Relaxed structures: I4/mmm MoSi2(001) on P42/mnm RuO2(110)

2 cells of MoSi2(001) on 1 of RuO2(110), with [100] along [001]; the film is strained by −1.2% and −2.7% in the plane and +1.0% along its normal. The learned potential PET-MAD placed the film on the substrate, for up to three pairs of terminations. DFT then relaxed up to 6 Å on each side of the interface, with the rest of the substrate held and the rest of the film rigid, and the same atoms of each slab alone.

The interface (6 Mo, 16 O, 8 Ru and 12 Si atoms), relaxed in r2SCAN+rVV10:
42
Lattice="3.1103 0 0 0 6.3195 0 0 0 38.4" pbc="T T F"
O 3.106 0.005 7.286
Ru 1.553 0.001 8.378
O 1.556 1.961 8.41
O 1.558 4.363 8.409
Ru 0.002 3.162 8.554
O 0.002 0.001 9.668
O 3.109 3.159 10.423
Ru 0.001 0.002 11.607
O 1.556 1.221 11.622
Ru 1.555 3.16 11.637
O 1.557 5.1 11.624
O 0 3.16 12.857
O 0 0 13.558
O 1.555 1.928 14.785
Ru 0 3.159 14.77
O 1.555 4.389 14.784
Ru 1.555 6.318 14.82
O 0 0 16.024
O 3.11 3.163 16.686
Ru 1.554 3.164 17.863
O 1.554 1.239 18.024
O 1.554 5.089 18.024
Ru 3.11 0.005 18.089
O 3.109 3.164 19.168
Si 3.11 0.002 20.562
Si 3.109 3.165 20.791
Mo 1.554 1.588 22.068
Mo 1.554 4.739 22.069
Si 3.109 0.004 23.298
Si 3.109 3.163 23.356
Si 1.554 1.575 24.652
Si 1.554 4.752 24.652
Mo 3.109 0.004 25.974
Mo 3.109 3.163 25.974
Si 1.554 1.583 27.262
Si 1.554 4.743 27.262
Si 0.004 0.003 28.578
Si 0.004 3.163 28.578
Mo 1.559 1.583 29.829
Mo 1.559 4.743 29.829
Si 0.007 0.002 31.108
Si 0.007 3.162 31.108

The strained slab of I4/mmm MoSi2(001) alone (6 Mo and 12 Si atoms), relaxed in r2SCAN+rVV10:
18
Lattice="3.1103 0 0 0 6.3195 0 0 0 24" pbc="T T F"
Si 3.106 0.004 6.851
Si 3.106 3.164 6.85
Mo 1.55 1.584 8.084
Mo 1.551 4.744 8.084
Si 3.106 0.004 9.369
Si 3.106 3.164 9.369
Si 1.55 1.584 10.683
Si 1.55 4.744 10.683
Mo 3.105 0.004 12.002
Mo 3.105 3.164 12.002
Si 1.55 1.584 13.289
Si 1.55 4.744 13.289
Si 0 0.004 14.606
Si 0 3.164 14.606
Mo 1.555 1.583 15.856
Mo 1.555 4.743 15.856
Si 0.003 0.003 17.135
Si 0.003 3.162 17.135
